Relaxed surfaces of K2NbTaO6 (P4/mmm)

Miller indices refer to the conventional cell with roughly a = 4.0 Å, c = 8.0 Å. A slab's termination, or an adsorbate's site, needn't be the most stable one. Unless it was free, the lattice is the bulk crystal's, which may come from another functional.

A (100) slab (6 K, 3 Nb, 18 O and 3 Ta atoms), relaxed in r2SCAN with the first 10 atoms held:
30
Lattice="3.9931 0 0 0 7.9869 0 0 0 25.5427" pbc="T T F"
Nb 0 0 11.773
O 1.997 0 11.773
O 0 1.998 11.773
Ta 0 3.993 11.773
O 1.997 3.993 11.773
O 0 5.989 11.773
O 0 0 13.77
K 1.997 1.99 13.77
O 0 3.993 13.77
K 1.997 5.997 13.77
O 1.997 0 7.462
O 0 2.012 7.489
O 1.997 3.993 7.52
O 0 5.975 7.489
Nb 0 0 7.724
Ta 0 3.993 7.76
O 0 0 9.532
O 0 3.993 9.583
K 1.997 1.986 9.744
K 1.997 6.001 9.744
O 1.997 0 15.84
O 0 1.996 15.829
O 1.997 3.993 15.818
O 0 5.991 15.829
Ta 0 3.993 16.009
Nb 0 0 16.051
O 0 3.993 17.835
O 0 0 17.859
K 1.997 2.019 17.994
K 1.997 5.968 17.994

A (110) slab (8 K, 4 Nb, 24 O and 4 Ta atoms), relaxed in r2SCAN with the first 16 atoms held:
40
Lattice="5.6471 0 0 0 7.9869 0 0 0 26.8541" pbc="T T F"
Nb 0 0 12.015
O 0 1.998 12.015
K 2.824 1.99 12.015
Ta 0 3.993 12.015
O 0 5.989 12.015
K 2.824 5.997 12.015
O 1.412 0 13.427
O 4.235 0 13.427
O 1.412 3.993 13.427
O 4.235 3.993 13.427
Nb 2.824 0 14.839
K 0 1.99 14.839
O 2.824 1.998 14.839
Ta 2.824 3.993 14.839
K 0 5.997 14.839
O 2.824 5.989 14.839
O 3.885 0 7.865
O 3.931 3.993 7.884
K 5.508 1.998 8.689
K 5.508 5.989 8.689
O 2.531 2.006 9.227
O 2.531 5.981 9.227
Nb 2.858 0 9.304
Ta 2.865 3.993 9.322
O 1.061 0 10.424
O 1.093 3.993 10.429
O 4.043 0 10.712
O 4.064 3.993 10.727
O 1.219 0 16.142
O 1.241 3.993 16.127
O 3.884 0 16.431
O 3.916 3.993 16.425
Nb 0.034 0 17.55
Ta 0.042 3.993 17.533
O 5.354 2.006 17.627
O 5.354 5.981 17.627
K 2.684 1.998 18.165
K 2.684 5.989 18.165
O 1.062 0 18.989
O 1.107 3.993 18.97

A (101) slab (12 K, 6 Nb, 36 O and 6 Ta atoms), relaxed in r2SCAN with the first 24 atoms held:
60
Lattice="7.9862 0 0 0 8.9295 0 0 0 26.2772" pbc="T T F"
K 1.997 2.686 11.354
K 5.99 2.686 11.354
O 0 7.146 11.352
O 3.993 7.146 11.352
Ta 0 0.001 12.244
O 1.997 0.001 12.244
Ta 3.993 0.001 12.244
O 5.99 0.001 12.244
O 0 4.465 12.244
O 3.993 4.465 12.244
O 0 1.785 13.136
O 3.993 1.785 13.136
K 1.997 6.245 13.134
K 5.99 6.245 13.134
Nb 0 3.573 14.03
O 1.997 3.573 14.03
Nb 3.993 3.573 14.03
O 5.99 3.573 14.03
O 0 8.037 14.03
O 3.993 8.037 14.03
K 1.997 0.9 14.926
K 5.99 0.9 14.926
O 0 5.36 14.923
O 3.993 5.36 14.923
O 0.597 0.809 7.532
O 3.021 1.788 7.494
K 2.07 4.569 7.627
K 6.076 7.456 7.928
O 5.913 1.488 8.193
O 0.149 6.23 8.675
O 3.921 6.282 8.674
Ta 7.722 1.734 8.758
Ta 4.166 1.911 8.822
O 0.206 3.484 9.176
K 1.971 8.048 9.159
O 4.038 3.605 9.466
O 3.828 0.826 10.327
Nb 3.963 5.538 10.333
Nb 7.954 5.51 10.322
O 0.002 0.861 10.385
O 2.035 5.291 10.44
O 6.041 5.299 10.36
O 6.007 7.201 15.807
O 4.03 2.705 15.901
Ta 0.024 6.986 15.929
Ta 4.016 7.009 15.946
O 2.025 7.19 15.901
O 7.822 2.744 15.966
O 0 8.895 16.799
O 4.165 0.026 17.001
K 5.971 4.449 17.097
Nb 0.186 1.655 17.469
Nb 3.749 1.779 17.496
O 4.137 6.247 17.597
O 7.888 6.226 17.59
O 1.948 2.086 18.062
K 2.046 5.021 18.215
K 6.057 7.88 18.644
O 4.663 2.574 18.743
O 7.103 1.803 18.832

A (001) slab (8 K, 4 Nb, 24 O and 4 Ta atoms), relaxed in r2SCAN with the first 16 atoms held:
40
Lattice="5.6471 0 0 0 5.6471 0 0 0 31.5423" pbc="T T F"
Nb 0 0 13.777
O 1.412 1.412 13.777
O 4.235 1.412 13.777
Nb 2.824 2.824 13.777
O 1.412 4.235 13.777
O 4.235 4.235 13.777
O 0 0 15.775
K 2.824 0 15.767
K 0 2.824 15.767
O 2.824 2.824 15.775
Ta 0 0 17.771
O 1.412 1.412 17.771
O 4.235 1.412 17.771
Ta 2.824 2.824 17.771
O 1.412 4.235 17.771
O 4.235 4.235 17.771
K 2.824 0 7.605
O 0 0 7.704
Ta 0 0 9.482
O 1.464 1.431 9.621
O 4.183 1.431 9.621
O 1.464 4.216 9.621
O 4.183 4.216 9.621
Ta 2.824 2.824 9.909
K 0 2.824 11.729
O 2.824 2.824 11.743
O 0 0 11.82
K 2.824 0 11.752
O 2.824 2.824 19.735
O 0 0 19.791
K 2.824 0 19.829
K 0 2.824 19.803
Nb 0 0 21.633
O 1.354 1.388 21.932
O 4.293 1.388 21.932
O 1.354 4.259 21.932
O 4.293 4.259 21.932
Nb 2.824 2.824 22.056
O 2.824 2.824 23.82
K 0 2.824 23.905

A (201) slab (24 K, 12 Nb, 72 O and 12 Ta atoms), relaxed in r2SCAN with the first 44 atoms held:
120
Lattice="7.9862 0 0 0 16.4654 0 0 0 27.1837" pbc="T T F"
K 1.997 0.478 11.654
K 5.99 0.478 11.654
O 0 8.719 11.656
O 3.993 8.719 11.656
O 0 2.422 12.14
O 3.993 2.422 12.14
Ta 0 10.654 12.14
O 1.997 10.654 12.14
Ta 3.993 10.654 12.14
O 5.99 10.654 12.14
K 1.997 4.366 12.626
K 5.99 4.366 12.626
O 0 12.59 12.624
O 3.993 12.59 12.624
O 0 6.296 13.108
O 3.993 6.296 13.108
Nb 0 14.529 13.108
O 1.997 14.529 13.108
Nb 3.993 14.529 13.108
O 5.99 14.529 13.108
O 0 0.002 13.593
O 3.993 0.002 13.593
K 1.997 8.226 13.591
K 5.99 8.226 13.591
Ta 0 1.938 14.077
O 1.997 1.938 14.077
Ta 3.993 1.938 14.077
O 5.99 1.938 14.077
O 0 10.17 14.077
O 3.993 10.17 14.077
O 0 3.873 14.561
O 3.993 3.873 14.561
K 1.997 12.114 14.563
K 5.99 12.114 14.563
Nb 0 5.812 15.045
O 1.997 5.812 15.045
Nb 3.993 5.812 15.045
O 5.99 5.812 15.045
O 0 14.044 15.045
O 3.993 14.044 15.045
O 0 7.75 15.53
O 3.993 7.75 15.53
K 1.997 15.975 15.528
K 5.99 15.975 15.528
O 3.321 10.834 7.248
O 0.721 10.813 7.286
K 2.001 1.808 7.579
O 6.012 11.579 7.924
O 0.105 3.487 8.268
O 3.9 3.495 8.269
Ta 4.191 11.894 8.321
Ta 7.83 11.894 8.331
O 0.276 13.732 8.303
O 3.83 13.741 8.271
K 5.979 5.316 8.425
K 1.983 5.453 8.507
O 6.026 15.315 9.029
O 2.036 15.619 9.034
K 1.991 9.079 9.104
O 4.011 7.232 9.233
O 7.974 7.239 9.231
Nb 3.917 15.539 9.281
Nb 7.903 15.517 9.28
O 4.102 0.883 9.443
O 7.955 0.869 9.445
K 5.969 8.997 9.474
Ta 0.001 3.032 10.021
Ta 4.012 3.033 10.019
O 0.035 11.264 10.093
O 3.965 11.263 10.084
O 2.01 2.732 10.162
O 6.004 2.873 10.155
O 0.044 4.818 10.668
O 3.984 4.818 10.672
K 1.993 13.092 10.76
K 5.981 13.098 10.848
Nb 3.919 6.818 11.008
Nb 7.924 6.818 11.006
O 0.005 14.977 11.045
O 3.978 14.982 11.045
O 2.005 6.769 11.128
O 6.002 6.761 11.138
O 1.997 9.711 16.033
O 5.99 9.708 16.041
O 3.996 1.478 16.1
O 7.984 1.478 16.099
Ta 3.998 9.653 16.147
Ta 7.981 9.653 16.147
K 1.996 3.401 16.343
K 5.99 3.396 16.421
O 4.009 11.649 16.522
O 7.971 11.649 16.522
O 5.992 13.725 17.05
O 4.04 5.184 17.138
O 7.94 5.185 17.139
O 1.998 13.61 17.062
Nb 0.005 13.419 17.213
Nb 3.979 13.419 17.212
K 1.996 7.457 17.704
O 0.04 15.603 17.829
O 3.957 15.604 17.829
Ta 0.002 0.968 17.884
Ta 3.984 0.968 17.884
O 0.011 9.224 17.939
O 3.982 9.223 17.939
O 5.991 0.951 18.044
K 5.99 7.365 17.993
O 1.998 1.16 18.06
K 5.988 10.953 18.68
K 1.995 11.066 18.733
O 4.156 2.688 18.949
Nb 0.18 4.559 18.902
Nb 3.815 4.559 18.9
O 4.094 12.947 18.938
O 7.885 12.947 18.939
O 7.829 2.687 18.951
O 1.998 4.941 19.29
K 5.988 14.704 19.597
O 4.707 5.586 19.957
O 7.276 5.585 19.961

A (210) slab (12 K, 6 Nb, 36 O and 6 Ta atoms), relaxed in r2SCAN with the first 24 atoms held:
60
Lattice="7.9869 0 0 0 8.9288 0 0 0 26.2746" pbc="T T F"
K 1.99 0.893 11.352
K 5.997 0.893 11.352
O 0 5.357 11.352
O 3.993 5.357 11.352
Nb 0 3.572 12.244
O 1.998 3.572 12.244
Ta 3.993 3.572 12.244
O 5.989 3.572 12.244
O 0 8.036 12.244
O 3.993 8.036 12.244
O 0 1.786 13.137
O 3.993 1.786 13.137
K 1.99 6.25 13.137
K 5.997 6.25 13.137
Nb 0 0 14.03
O 1.998 0 14.03
Ta 3.993 0 14.03
O 5.989 0 14.03
O 0 4.464 14.03
O 3.993 4.464 14.03
K 1.99 2.679 14.923
K 5.997 2.679 14.923
O 0 7.143 14.923
O 3.993 7.143 14.923
O 4.998 1.803 7.53
O 7.426 2.746 7.504
K 5.904 7.904 7.63
K 1.929 5.03 7.969
O 2.094 2.065 8.188
Nb 0.261 1.831 8.741
O 4.071 6.219 8.682
O 7.845 6.264 8.674
Ta 3.828 1.655 8.834
O 7.78 0.083 9.17
K 6.003 4.451 9.161
O 3.978 8.888 9.489
O 4.149 2.742 10.338
Ta 3.954 6.977 10.344
Nb 7.955 6.993 10.321
O 7.976 2.708 10.368
O 1.961 7.197 10.371
O 5.97 7.201 10.451
O 2.015 5.3 15.823
O 3.837 0.829 15.936
O 0.012 0.863 15.907
O 6.025 5.303 15.902
Ta 4.038 5.523 15.93
Nb 0.036 5.508 15.953
O 4.009 3.612 16.784
O 0.208 3.488 17.105
K 1.985 8.05 17.115
Ta 4.159 1.916 17.439
Nb 7.726 1.741 17.534
O 0.141 6.236 17.601
O 3.917 6.281 17.592
O 5.893 1.505 18.085
K 6.059 7.468 18.311
K 2.083 4.596 18.644
O 2.989 1.769 18.744
O 0.561 0.829 18.773
